Relaxed structures: I4/m Nb21S8(110) on Pnma SrH2(001)

3 cells of Nb21S8(110) on 5 of SrH2(001), with [001] along [120]; the film is strained by +2.7% and −1.5% in the plane and −0.4% along its normal. The learned potential PET-MAD placed the film on the substrate, for up to three pairs of terminations. DFT then relaxed up to 6 Å on each side of the interface, with the rest of the substrate held and the rest of the film rigid, and the same atoms of each slab alone.

The interface (100 H, 63 Nb, 24 S and 50 Sr atoms), relaxed in r2SCAN+rVV10:
237
Lattice="-7.6627 6.319 0 -11.494 -6.319 0 0 0 43.2" pbc="T T F"
H -18.191 -0.212 7.074
H -14.36 -0.212 7.074
H -10.528 -0.212 7.074
H -6.697 -0.212 7.074
H -2.866 -0.212 7.074
H -12.452 -3.976 7.524
H -8.62 -3.976 7.524
Sr -16.281 -1.571 7.469
Sr -12.449 -1.571 7.469
Sr -8.618 -1.571 7.469
Sr -4.787 -1.571 7.469
H -12.451 2.343 7.524
H -8.62 2.343 7.524
H -4.789 2.343 7.524
Sr -8.618 4.748 7.469
H -14.368 -2.305 8.708
H -10.537 -2.305 8.708
H -6.705 -2.305 8.708
H -10.537 4.014 8.708
H -6.705 4.014 8.708
Sr -10.535 -4.71 8.862
Sr -14.366 1.609 8.862
Sr -10.535 1.609 8.862
Sr -6.704 1.609 8.862
Sr -2.872 1.609 8.862
H -16.286 -0.173 9.49
H -12.455 -0.173 9.49
H -8.624 -0.173 9.49
H -4.792 -0.173 9.49
H -0.961 -0.173 9.49
H -12.454 -3.318 10.492
H -8.622 -3.318 10.492
H -12.454 3.001 10.492
H -8.622 3.001 10.492
H -4.791 3.001 10.492
Sr -14.367 -1.521 10.964
Sr -10.536 -1.521 10.964
Sr -6.704 -1.521 10.964
Sr -2.873 -1.521 10.964
Sr -6.704 4.798 10.964
H -10.536 -5.394 11.238
H -14.367 0.925 11.238
H -10.536 0.925 11.238
H -6.705 0.925 11.238
H -2.873 0.925 11.238
H -16.283 -0.921 12.262
H -12.452 -0.921 12.262
H -8.621 -0.921 12.262
H -4.789 -0.921 12.262
H -8.62 5.398 12.262
Sr -12.452 -4.806 12.564
Sr -16.283 1.513 12.564
Sr -12.452 1.513 12.564
Sr -8.621 1.513 12.564
Sr -4.789 1.513 12.564
H -14.368 -2.991 13.042
H -10.536 -2.991 13.042
H -6.705 -2.991 13.042
H -10.536 3.328 13.042
H -6.705 3.328 13.042
H -18.199 0.169 14.089
H -14.368 0.169 14.089
H -10.536 0.169 14.089
H -6.705 0.169 14.089
H -2.874 0.169 14.089
Sr -16.283 -1.646 14.567
Sr -12.452 -1.646 14.567
Sr -8.621 -1.646 14.567
Sr -4.789 -1.646 14.567
Sr -8.621 4.673 14.567
H -12.452 -4.08 14.869
H -8.621 -4.08 14.869
H -12.452 2.239 14.869
H -8.62 2.239 14.869
H -4.789 2.239 14.869
H -14.368 -2.239 15.905
H -10.536 -2.239 15.905
H -6.705 -2.239 15.905
H -10.536 4.08 15.905
H -6.705 4.08 15.905
Sr -10.536 -4.673 16.207
Sr -14.368 1.646 16.207
Sr -10.536 1.646 16.207
Sr -6.705 1.646 16.207
Sr -2.874 1.646 16.207
H -16.283 -0.169 16.685
H -12.452 -0.169 16.685
H -8.621 -0.169 16.685
H -4.789 -0.169 16.685
H -0.958 -0.169 16.685
H -12.452 -3.328 17.732
H -8.621 -3.328 17.732
H -12.452 2.991 17.732
H -8.621 2.991 17.732
H -4.789 2.991 17.732
Sr -14.368 -1.513 18.21
Sr -10.536 -1.513 18.21
Sr -6.705 -1.513 18.21
Sr -2.874 -1.513 18.21
Sr -6.705 4.806 18.21
H -10.536 -5.398 18.512
H -14.368 0.921 18.512
H -10.536 0.921 18.512
H -6.705 0.921 18.512
H -2.874 0.921 18.512
H -4.822 -0.97 19.521
H -16.265 -0.899 19.503
H -8.594 5.386 19.53
H -8.63 -0.889 19.571
H -12.466 -1.024 19.703
Sr -12.518 -4.738 19.804
Sr -4.789 1.441 19.786
Sr -16.274 1.519 19.801
Sr -12.443 1.456 19.825
Sr -8.601 1.556 19.856
H -14.569 -3.085 20.144
H -6.687 -2.968 20.292
H -6.628 3.351 20.318
H -10.54 3.248 20.401
H -10.475 -2.945 20.621
H -2.874 0.071 21.053
H -18.098 0.225 21.181
H -14.431 0.013 21.432
H -10.552 0.266 21.392
H -6.765 0.105 21.451
Sr -16.146 -1.885 21.699
Sr -4.914 -1.708 21.798
Sr -8.641 -1.455 21.935
Sr -8.405 4.788 21.853
H -12.64 -3.844 21.971
H -8.563 -3.835 21.971
H -12.582 2.275 22.026
H -4.862 1.926 22.15
H -8.429 2.409 22.159
Sr -12.565 -1.434 22.405
Sr -10.593 -4.319 22.933
H -10.513 4.584 23.036
H -14.477 -2.808 23.259
Sr -10.494 2.065 23.26
H -6.356 4.239 23.338
H -6.789 -2.284 23.43
H -0.731 0.297 23.38
Sr -3.024 0.885 23.366
Sr -14.624 1.578 23.367
Sr -6.724 1.66 23.698
H -9.042 0.132 23.784
H -12.476 0.718 23.955
H -16.683 0.464 24.248
H -10.801 -1.902 24.344
H -5.536 -0.466 24.677
Nb -17.029 -1.319 25.006
Nb -14.348 -2.994 25.202
Nb -11.826 -5.688 25.295
Nb -6.634 -2.056 25.35
Nb -9.721 -0.606 25.478
Nb -12.394 1.625 25.666
Nb -11.703 -2.87 26.043
Nb -16.973 1.181 26.164
Nb -14.384 -0.75 26.276
Nb -5.151 0.016 26.585
S -10.167 1.586 26.643
Nb -10.274 4.123 26.624
Nb -7.793 2.09 26.805
S -7.619 -0.409 26.865
Nb -4.906 2.938 26.937
S -4.981 -2.548 26.989
Nb -2.319 0.861 26.973
Nb -7.472 4.984 27.001
Nb -9.183 -2.532 27.365
Nb -14.377 1.767 27.419
Nb -11.804 -0.399 27.472
Nb -11.277 -4.96 28.227
Nb -13.827 -2.853 28.233
Nb -16.428 -0.767 28.203
Nb -9.276 0.144 28.641
Nb -6.678 -1.905 28.653
S -4.012 1.406 28.723
Nb -11.746 2.235 28.703
S -1.441 -0.683 28.76
S -6.537 3.496 28.763
Nb -3.922 -1.156 29.09
Nb -6.526 0.903 29.132
Nb -9.048 3.061 29.14
Nb -8.753 -4.489 29.319
Nb -11.313 -2.39 29.314
Nb -13.873 -0.298 29.344
Nb -1.91 1.359 30.277
Nb -4.468 3.454 30.275
Nb -7.008 5.555 30.274
Nb -8.715 -1.836 30.684
Nb -11.27 0.27 30.684
Nb -13.824 2.376 30.684
Nb -10.822 -4.404 31.367
Nb -13.376 -2.297 31.367
S -3.314 -0.391 31.38
Nb -15.93 -0.191 31.367
S -5.868 1.715 31.38
S -8.422 3.822 31.38
Nb -5.825 -0.855 31.53
Nb -8.379 1.251 31.53
Nb -10.933 3.358 31.53
S -8.421 -4.084 31.859
S -10.975 -1.978 31.859
S -13.53 0.129 31.859
Nb -1.183 -0.398 32.782
Nb -3.737 1.708 32.782
Nb -6.291 3.815 32.782
S -5.439 -2.989 32.857
S -7.993 -0.883 32.857
S -10.547 1.224 32.857
Nb -12.396 -3.736 33.646
Nb -14.951 -1.63 33.646
Nb -17.505 0.476 33.646
Nb -9.42 -2.692 33.767
Nb -3.877 -1.096 33.795
Nb -11.974 -0.585 33.767
Nb -6.431 1.011 33.795
Nb -14.528 1.521 33.767
Nb -8.986 3.117 33.795
S -2.291 0.849 34.733
S -4.846 2.956 34.733
S -7.4 5.062 34.733
Nb -6.622 -1.82 34.755
Nb -9.176 0.286 34.755
Nb -11.73 2.392 34.755
S -10.643 -4.203 35.428
S -13.197 -2.097 35.428
S -15.751 0.009 35.428
Nb -4.613 0.624 35.657
Nb -7.167 2.731 35.657
Nb -9.721 4.837 35.657
Nb -8.182 -3.812 35.835
Nb -10.736 -1.705 35.835
Nb -13.29 0.401 35.835
S -4.517 -1.865 36.224
S -7.071 0.242 36.224
S -9.625 2.348 36.224

The strained slab of I4/m Nb21S8(110) alone (63 Nb and 24 S atoms), relaxed in r2SCAN+rVV10:
87
Lattice="-7.6627 6.319 0 -11.494 -6.319 0 0 0 25.6" pbc="T T F"
Nb -11.807 -5.484 7.239
Nb -14.362 -3.378 7.239
Nb -16.916 -1.273 7.239
Nb -7.398 -2.644 7.793
Nb -9.95 -0.539 7.794
Nb -12.503 1.566 7.793
Nb -9.353 -5.084 8.281
Nb -11.907 -2.978 8.281
Nb -14.461 -0.871 8.281
S -5.147 -2.505 8.796
S -7.7 -0.398 8.802
Nb -5.262 -0.022 8.847
S -10.254 1.708 8.8
Nb -7.817 2.086 8.848
Nb -10.373 4.191 8.847
Nb -2.391 0.877 9.046
Nb -4.945 2.983 9.046
Nb -7.5 5.09 9.046
Nb -9.383 -2.483 9.577
Nb -11.938 -0.377 9.577
Nb -14.491 1.73 9.576
Nb -11.401 -4.99 10.308
Nb -13.955 -2.883 10.307
Nb -16.509 -0.777 10.308
Nb -6.788 -1.91 10.746
Nb -9.343 0.197 10.747
Nb -11.897 2.304 10.746
S -1.568 -0.725 10.812
S -4.122 1.382 10.811
S -6.676 3.488 10.812
Nb -4.075 -1.19 11.219
Nb -6.629 0.915 11.218
Nb -9.183 3.022 11.219
Nb -8.894 -4.515 11.452
Nb -11.448 -2.409 11.452
Nb -14.002 -0.302 11.452
Nb -2.031 1.339 12.368
Nb -4.586 3.446 12.368
Nb -7.14 5.552 12.368
Nb -8.847 -1.844 12.788
Nb -11.401 0.262 12.788
Nb -13.955 2.369 12.788
Nb -10.953 -4.412 13.471
Nb -13.508 -2.305 13.471
S -3.445 -0.399 13.483
Nb -16.062 -0.199 13.471
S -6 1.707 13.483
S -8.554 3.814 13.483
Nb -5.956 -0.863 13.634
Nb -8.51 1.244 13.634
Nb -11.065 3.35 13.634
S -8.553 -4.092 13.962
S -11.107 -1.985 13.962
S -13.661 0.121 13.962
Nb -1.314 -0.406 14.886
Nb -3.868 1.701 14.886
Nb -6.422 3.807 14.886
S -5.57 -2.997 14.961
S -8.125 -0.89 14.961
S -10.679 1.216 14.961
Nb -12.528 -3.744 15.75
Nb -15.082 -1.637 15.75
Nb -17.636 0.469 15.75
Nb -9.551 -2.699 15.87
Nb -4.009 -1.103 15.899
Nb -12.105 -0.593 15.87
Nb -6.563 1.003 15.899
Nb -14.66 1.513 15.87
Nb -9.117 3.109 15.899
S -2.423 0.842 16.837
S -4.977 2.948 16.837
S -7.531 5.054 16.837
Nb -6.753 -1.828 16.859
Nb -9.307 0.278 16.859
Nb -11.862 2.385 16.859
S -10.774 -4.211 17.532
S -13.329 -2.105 17.532
S -15.883 0.002 17.532
Nb -4.744 0.617 17.76
Nb -7.298 2.723 17.76
Nb -9.853 4.829 17.76
Nb -8.313 -3.819 17.939
Nb -10.867 -1.713 17.939
Nb -13.421 0.393 17.939
S -4.648 -1.872 18.327
S -7.202 0.234 18.327
S -9.756 2.34 18.327

The interface (100 H, 63 Nb, 24 S and 50 Sr atoms), relaxed in r2SCAN+rVV10:
237
Lattice="-7.6627 6.319 0 -11.494 -6.319 0 0 0 43.2" pbc="T T F"
H -18.191 -0.212 6.921
H -14.36 -0.212 6.921
H -10.528 -0.212 6.921
H -6.697 -0.212 6.921
H -2.866 -0.212 6.921
Sr -16.281 -1.571 7.316
Sr -12.449 -1.571 7.316
Sr -8.618 -1.571 7.316
Sr -4.787 -1.571 7.316
Sr -8.618 4.748 7.316
H -12.452 -3.976 7.372
H -8.62 -3.976 7.372
H -12.451 2.343 7.372
H -8.62 2.343 7.372
H -4.789 2.343 7.372
H -14.368 -2.305 8.555
H -10.537 -2.305 8.555
H -6.705 -2.305 8.555
H -10.537 4.014 8.555
H -6.705 4.014 8.555
Sr -10.535 -4.71 8.709
Sr -14.366 1.609 8.709
Sr -10.535 1.609 8.709
Sr -6.704 1.609 8.709
Sr -2.872 1.609 8.709
H -16.286 -0.173 9.337
H -12.455 -0.173 9.337
H -8.624 -0.173 9.337
H -4.792 -0.173 9.337
H -0.961 -0.173 9.337
H -12.454 -3.318 10.339
H -8.622 -3.318 10.339
H -12.454 3.001 10.339
H -8.622 3.001 10.339
H -4.791 3.001 10.339
Sr -14.367 -1.521 10.811
Sr -10.536 -1.521 10.811
Sr -6.704 -1.521 10.811
Sr -2.873 -1.521 10.811
Sr -6.704 4.798 10.811
H -10.536 -5.394 11.085
H -14.367 0.925 11.085
H -10.536 0.925 11.085
H -6.705 0.925 11.085
H -2.873 0.925 11.085
H -16.283 -0.921 12.109
H -12.452 -0.921 12.109
H -8.621 -0.921 12.109
H -4.789 -0.921 12.109
H -8.62 5.398 12.109
Sr -12.452 -4.806 12.411
Sr -16.283 1.513 12.411
Sr -12.452 1.513 12.411
Sr -8.621 1.513 12.411
Sr -4.789 1.513 12.411
H -14.368 -2.991 12.889
H -10.536 -2.991 12.889
H -6.705 -2.991 12.889
H -10.536 3.328 12.889
H -6.705 3.328 12.889
H -18.199 0.169 13.936
H -14.368 0.169 13.936
H -10.536 0.169 13.936
H -6.705 0.169 13.936
H -2.874 0.169 13.936
Sr -16.283 -1.646 14.415
Sr -12.452 -1.646 14.415
Sr -8.621 -1.646 14.415
Sr -4.789 -1.646 14.415
Sr -8.621 4.673 14.415
H -12.452 -4.08 14.717
H -8.621 -4.08 14.717
H -12.452 2.239 14.717
H -8.62 2.239 14.717
H -4.789 2.239 14.717
H -14.368 -2.239 15.753
H -10.536 -2.239 15.753
H -6.705 -2.239 15.753
H -10.536 4.08 15.753
H -6.705 4.08 15.753
Sr -10.536 -4.673 16.055
Sr -14.368 1.646 16.055
Sr -10.536 1.646 16.055
Sr -6.705 1.646 16.055
Sr -2.874 1.646 16.055
H -16.283 -0.169 16.533
H -12.452 -0.169 16.533
H -8.621 -0.169 16.533
H -4.789 -0.169 16.533
H -0.958 -0.169 16.533
H -12.452 -3.328 17.58
H -8.621 -3.328 17.58
H -12.452 2.991 17.58
H -8.621 2.991 17.58
H -4.789 2.991 17.58
Sr -14.368 -1.513 18.058
Sr -10.536 -1.513 18.058
Sr -6.705 -1.513 18.058
Sr -2.874 -1.513 18.058
Sr -6.705 4.806 18.058
H -10.536 -5.398 18.36
H -14.368 0.921 18.36
H -10.536 0.921 18.36
H -6.705 0.921 18.36
H -2.874 0.921 18.36
H -16.272 -0.891 19.347
H -12.457 -0.905 19.395
H -4.785 -0.939 19.408
H -8.636 5.368 19.388
H -8.669 -1.009 19.555
Sr -12.483 1.533 19.645
Sr -8.552 1.465 19.612
Sr -16.282 1.558 19.622
Sr -12.527 -4.828 19.749
Sr -4.742 1.53 19.742
H -6.643 -3.122 20.031
H -14.389 -2.891 20.124
H -6.626 3.3 20.16
H -10.475 3.235 20.387
H -10.773 -3.007 20.465
H -18.153 0.145 20.963
H -14.409 0.27 21.088
H -6.581 0.344 21.141
H -2.932 0.091 21.214
H -10.739 0.103 21.299
Sr -16.242 -1.577 21.647
Sr -12.684 -1.587 21.72
Sr -8.556 4.619 21.681
H -8.814 -3.915 21.84
Sr -4.89 -1.498 21.794
H -8.466 2.125 21.811
H -12.502 2.395 21.895
H -12.842 -3.931 22.115
Sr -8.966 -1.555 22.095
H -4.441 2.327 22.136
H -6.891 -2.072 22.608
Sr -10.757 -4.704 22.903
Sr -10.471 1.939 22.861
H -6.598 4.175 22.87
Sr -14.512 1.985 22.998
H -0.892 0.033 23.092
Sr -6.534 1.821 23.18
H -14.461 -1.585 23.266
H -11.122 -2.219 23.541
H -10.617 4.289 23.605
Sr -2.778 1.104 23.771
H -5.044 0.064 23.892
H -16.031 0.256 23.852
H -8.496 2.484 24.126
H -13.372 0.302 24.328
Nb -14.759 -0.861 25.015
S -8.143 -0.592 25.039
S -5.597 -2.824 25.157
Nb -11.846 -2.57 25.432
S -10.893 1.282 25.449
Nb -16.7 1.251 25.581
S -11.633 -5.088 25.772
Nb -5.662 -0.407 25.764
Nb -10.835 3.893 25.833
S -14.288 -3.136 25.939
Nb -8.454 1.81 25.9
S -16.998 -1.184 26.043
Nb -13.336 0.952 26.159
Nb -7.852 -2.787 26.538
Nb -10.191 -0.775 26.732
S -3.336 -0.059 26.677
S -5.996 1.948 26.668
S -8.51 4.156 26.771
Nb -10.541 -3.658 27.64
Nb -5.074 -2.226 27.658
Nb -13.127 -1.571 27.664
Nb -7.573 -0.06 27.668
Nb -1.966 1.619 27.748
Nb -15.7 0.446 27.751
Nb -10.272 2.084 27.77
Nb -4.579 3.621 27.809
Nb -7.14 5.815 27.786
S -14.212 2.29 28.489
S -9.057 -1.934 28.607
S -11.648 0.193 28.588
Nb -4.873 0.618 28.614
Nb -7.495 2.777 28.651
Nb -10.02 4.911 28.651
S -12.066 -2.936 29.518
S -9.528 -5.051 29.553
S -14.641 -0.893 29.555
Nb -11.924 -5.371 30.003
Nb -14.469 -3.311 30.004
Nb -6.966 -1.907 30.015
S -4.468 -1.438 30.034
Nb -17.055 -1.191 30.003
Nb -9.516 0.207 30.011
S -6.991 0.674 30.037
Nb -12.108 2.31 30.046
S -9.571 2.794 30.075
Nb -9.853 -2.848 30.744
Nb -12.407 -0.742 30.744
Nb -14.961 1.365 30.744
Nb -3.037 0.339 31.139
Nb -5.592 2.445 31.139
Nb -8.146 4.552 31.139
Nb -12.436 -3.39 32.035
Nb -14.99 -1.284 32.035
Nb -17.544 0.823 32.035
Nb -5.054 -2.14 32.411
Nb -7.609 -0.034 32.411
Nb -10.163 2.073 32.411
S -5.072 0.458 32.687
S -7.626 2.565 32.687
S -10.181 4.671 32.687
Nb -7.8 -2.902 32.761
Nb -10.354 -0.795 32.761
Nb -12.908 1.311 32.761
Nb -0.882 0.371 33.212
Nb -3.436 2.477 33.212
Nb -5.99 4.583 33.212
Nb -10.366 -3.45 33.928
Nb -12.92 -1.344 33.928
Nb -15.474 0.762 33.928
Nb -3.385 -0.097 34.452
Nb -5.94 2.009 34.452
Nb -8.494 4.116 34.452
S -8.635 -1.301 34.593
Nb -6.163 -0.886 34.647
S -11.189 0.805 34.593
Nb -8.717 1.22 34.647
S -13.743 2.911 34.593
Nb -11.271 3.326 34.647
Nb -12.893 -3.964 35.256
Nb -15.447 -1.858 35.256
Nb -18.001 0.248 35.256
Nb -8.406 -3.622 35.654
Nb -10.961 -1.516 35.654
Nb -13.515 0.591 35.654
Nb -1.316 -0.195 36.258
Nb -3.87 1.911 36.258
Nb -6.424 4.018 36.258

The strained slab of I4/m Nb21S8(110) alone (63 Nb and 24 S atoms), relaxed in r2SCAN+rVV10:
87
Lattice="-7.6627 6.319 0 -11.494 -6.319 0 0 0 25.6" pbc="T T F"
S -8.068 -1.031 7.224
S -10.622 1.075 7.224
S -13.176 3.182 7.224
Nb -11.741 -3.002 7.624
Nb -14.295 -0.896 7.624
Nb -16.849 1.211 7.624
Nb -5.655 -0.701 7.878
Nb -8.21 1.405 7.878
Nb -10.764 3.511 7.878
S -11.654 -5.507 7.983
S -14.208 -3.401 7.983
S -16.762 -1.294 7.983
Nb -7.591 -3.059 8.788
Nb -10.145 -0.953 8.788
S -3.279 -0.42 8.754
Nb -12.7 1.153 8.788
S -5.834 1.686 8.754
S -8.388 3.793 8.754
Nb -10.423 -3.96 9.692
Nb -4.922 -2.417 9.745
Nb -12.977 -1.854 9.692
Nb -7.476 -0.311 9.745
Nb -15.531 0.253 9.692
Nb -10.031 1.795 9.745
Nb -1.922 1.281 9.846
Nb -4.476 3.388 9.846
Nb -7.03 5.494 9.846
S -9.003 -2.177 10.657
S -11.557 -0.071 10.657
Nb -4.758 0.391 10.728
S -14.112 2.035 10.657
Nb -7.313 2.497 10.728
Nb -9.867 4.604 10.728
S -11.965 -3.241 11.613
S -14.519 -1.135 11.613
S -17.073 0.972 11.613
Nb -6.852 -2.159 12.044
Nb -9.406 -0.052 12.044
Nb -11.96 2.054 12.044
Nb -11.809 -5.669 12.07
Nb -14.364 -3.563 12.07
S -4.332 -1.701 12.129
Nb -16.918 -1.456 12.07
S -6.886 0.406 12.129
S -9.44 2.512 12.129
Nb -9.728 -3.124 12.814
Nb -12.282 -1.018 12.814
Nb -14.836 1.089 12.814
Nb -2.912 0.063 13.209
Nb -5.466 2.17 13.209
Nb -8.02 4.276 13.209
Nb -12.31 -3.666 14.106
Nb -14.865 -1.559 14.106
Nb -17.419 0.547 14.106
Nb -4.929 -2.416 14.481
Nb -7.483 -0.31 14.481
Nb -10.037 1.797 14.481
Nb -7.674 -3.178 14.831
Nb -10.228 -1.071 14.831
S -4.947 0.183 14.758
Nb -12.783 1.035 14.831
S -7.501 2.289 14.758
S -10.055 4.395 14.758
Nb -0.757 0.095 15.283
Nb -3.311 2.201 15.283
Nb -5.865 4.308 15.283
Nb -10.241 -3.726 15.998
Nb -12.795 -1.62 15.998
Nb -15.349 0.487 15.998
Nb -3.26 -0.373 16.522
Nb -5.814 1.734 16.522
Nb -8.368 3.84 16.522
S -8.509 -1.577 16.663
Nb -6.038 -1.162 16.717
S -11.064 0.529 16.663
Nb -8.592 0.944 16.717
S -13.618 2.635 16.663
Nb -11.146 3.05 16.717
Nb -12.767 -4.24 17.326
Nb -15.322 -2.134 17.326
Nb -17.876 -0.027 17.326
Nb -8.281 -3.898 17.724
Nb -10.835 -1.792 17.724
Nb -13.389 0.315 17.724
Nb -1.19 -0.471 18.328
Nb -3.744 1.636 18.328
Nb -6.298 3.742 18.328
